Relaxed structures: Fm-3m Co2MnSn(100) on Ima2 Ba2In2O5(100)

2 cells of Co2MnSn(100) on 1 of Ba2In2O5(100), with [010] along [001]; the film is strained by +2.9% and +0.4% in the plane and −1.8% along its normal. The learned potential PET-MAD placed the film on the substrate, for up to three pairs of terminations. DFT then relaxed up to 6 Å on each side of the interface, with the rest of the substrate held and the rest of the film rigid, and the same atoms of each slab alone.

The interface (12 Ba, 16 Co, 12 In, 8 Mn, 30 O and 8 Sn atoms), relaxed in r2SCAN+rVV10:
86
Lattice="5.9602 0 0 0 6.109 0 0 0 51.2" pbc="T T F"
O 3.001 3.656 6.512
In 2.968 5.389 7.213
O 2.933 0.383 8.801
O 5.782 2.768 9.282
Ba 3.045 2.927 9.491
Ba 5.94 0.22 9.611
In 5.941 3.1 11.33
O 1.51 4.613 11.251
O 4.454 4.67 11.295
O 1.485 1.521 11.524
In 2.954 0.003 11.559
O 4.424 1.51 11.578
Ba 2.98 3.143 13.248
Ba 0 6.021 13.248
O 5.802 3.382 13.713
O 2.821 5.782 13.713
In 3.132 0.379 15.603
O 5.184 0.802 15.603
O 2.204 2.253 15.603
In 0.152 2.676 15.603
O 5.802 3.382 17.494
O 2.821 5.782 17.494
Ba 2.98 3.143 17.958
Ba 0 6.021 17.958
O 4.464 1.501 19.642
O 1.484 1.553 19.642
In 2.951 0 19.776
In 5.931 3.055 19.776
O 1.484 4.556 19.91
O 4.464 4.608 19.91
Ba 0 0.088 21.594
Ba 2.98 2.966 21.594
O 2.821 0.327 22.058
O 5.802 2.727 22.058
In 0.152 3.433 23.949
O 2.204 3.856 23.949
O 5.184 5.307 23.949
In 3.132 5.73 23.949
O 2.821 0.327 25.839
O 5.802 2.727 25.839
Ba 0 0.088 26.303
Ba 2.98 2.966 26.303
O 1.469 4.573 27.895
O 4.434 4.58 28.015
In 5.957 3.059 28.142
In 2.946 6.086 28.057
O 1.504 1.532 28.275
O 4.466 1.48 28.282
Ba 3.051 3.033 30.02
Ba 5.939 6.07 30.003
O 0.044 3.442 30.276
O 2.747 5.741 30.28
O 4.454 1.408 32.149
In 2.985 6.056 32.215
Sn 1.457 1.577 34.025
Mn 4.592 1.593 33.988
Sn 4.584 4.46 34.018
Mn 1.508 4.506 34.147
Co 3.029 6.084 35.446
Co 3.025 3.02 35.507
Co 0.044 6.07 35.49
Co 0.052 3.036 35.568
Mn 1.542 1.484 36.98
Sn 4.513 1.484 36.991
Sn 1.551 4.566 37.019
Mn 4.51 4.56 36.98
Co 0.046 3.022 38.442
Co 3.031 3.018 38.445
Co 0.046 6.078 38.449
Co 3.029 6.08 38.456
Sn 1.538 1.495 39.907
Mn 4.518 1.495 39.907
Mn 1.538 4.55 39.907
Sn 4.518 4.55 39.907
Co 0.048 3.023 41.364
Co 3.028 3.023 41.364
Co 0.048 6.077 41.364
Co 3.028 6.077 41.364
Mn 1.538 1.495 42.821
Sn 4.518 1.495 42.821
Sn 1.538 4.55 42.821
Mn 4.518 4.55 42.821
Co 0.048 3.023 44.277
Co 3.028 3.023 44.277
Co 0.048 6.077 44.277
Co 3.028 6.077 44.277

The strained slab of Fm-3m Co2MnSn(100) alone (16 Co, 8 Mn and 8 Sn atoms), relaxed in r2SCAN+rVV10:
32
Lattice="5.9602 0 0 0 6.109 0 0 0 24" pbc="T T F"
Sn 1.992 1.44 6.813
Sn 4.972 4.494 6.813
Mn 4.972 1.439 6.944
Mn 1.992 4.494 6.944
Co 0.501 2.967 8.303
Co 3.482 2.966 8.303
Co 0.502 6.021 8.303
Co 3.482 6.021 8.303
Mn 1.992 1.439 9.8
Sn 4.972 1.439 9.827
Sn 1.992 4.494 9.827
Mn 4.972 4.494 9.8
Co 0.502 2.966 11.265
Co 3.482 2.966 11.265
Co 0.502 6.021 11.265
Co 3.482 6.021 11.265
Sn 1.992 1.439 12.728
Mn 4.972 1.439 12.728
Mn 1.992 4.494 12.728
Sn 4.972 4.494 12.728
Co 0.502 2.966 14.185
Co 3.482 2.966 14.185
Co 0.502 6.021 14.185
Co 3.482 6.021 14.185
Mn 1.992 1.439 15.641
Sn 4.972 1.439 15.641
Sn 1.992 4.494 15.641
Mn 4.972 4.494 15.641
Co 0.502 2.966 17.098
Co 3.482 2.966 17.098
Co 0.502 6.021 17.098
Co 3.482 6.021 17.098

The strained slab of Fm-3m Co2MnSn(100) alone (16 Co, 8 Mn and 8 Sn atoms), relaxed in r2SCAN+rVV10:
32
Lattice="5.9602 0 0 0 6.109 0 0 0 24" pbc="T T F"
Co 1.438 1.721 6.789
Co 4.418 1.721 6.789
Co 1.438 4.776 6.789
Co 4.418 4.776 6.789
Sn 5.908 0.195 8.337
Sn 2.928 3.249 8.337
Mn 2.928 0.194 8.372
Mn 5.908 3.249 8.372
Co 1.438 1.722 9.808
Co 4.418 1.722 9.808
Co 1.438 4.776 9.808
Co 4.418 4.776 9.808
Sn 2.928 0.194 11.272
Mn 5.908 0.194 11.265
Mn 2.928 3.249 11.265
Sn 5.908 3.249 11.272
Co 1.438 1.722 12.728
Co 4.418 1.722 12.728
Co 1.438 4.776 12.728
Co 4.418 4.776 12.728
Mn 2.928 0.194 14.185
Sn 5.908 0.194 14.185
Sn 2.928 3.249 14.185
Mn 5.908 3.249 14.185
Co 1.438 1.722 15.641
Co 4.418 1.722 15.641
Co 1.438 4.776 15.641
Co 4.418 4.776 15.641
Sn 2.928 0.194 17.098
Mn 5.908 0.194 17.098
Mn 2.928 3.249 17.098
Sn 5.908 3.249 17.098
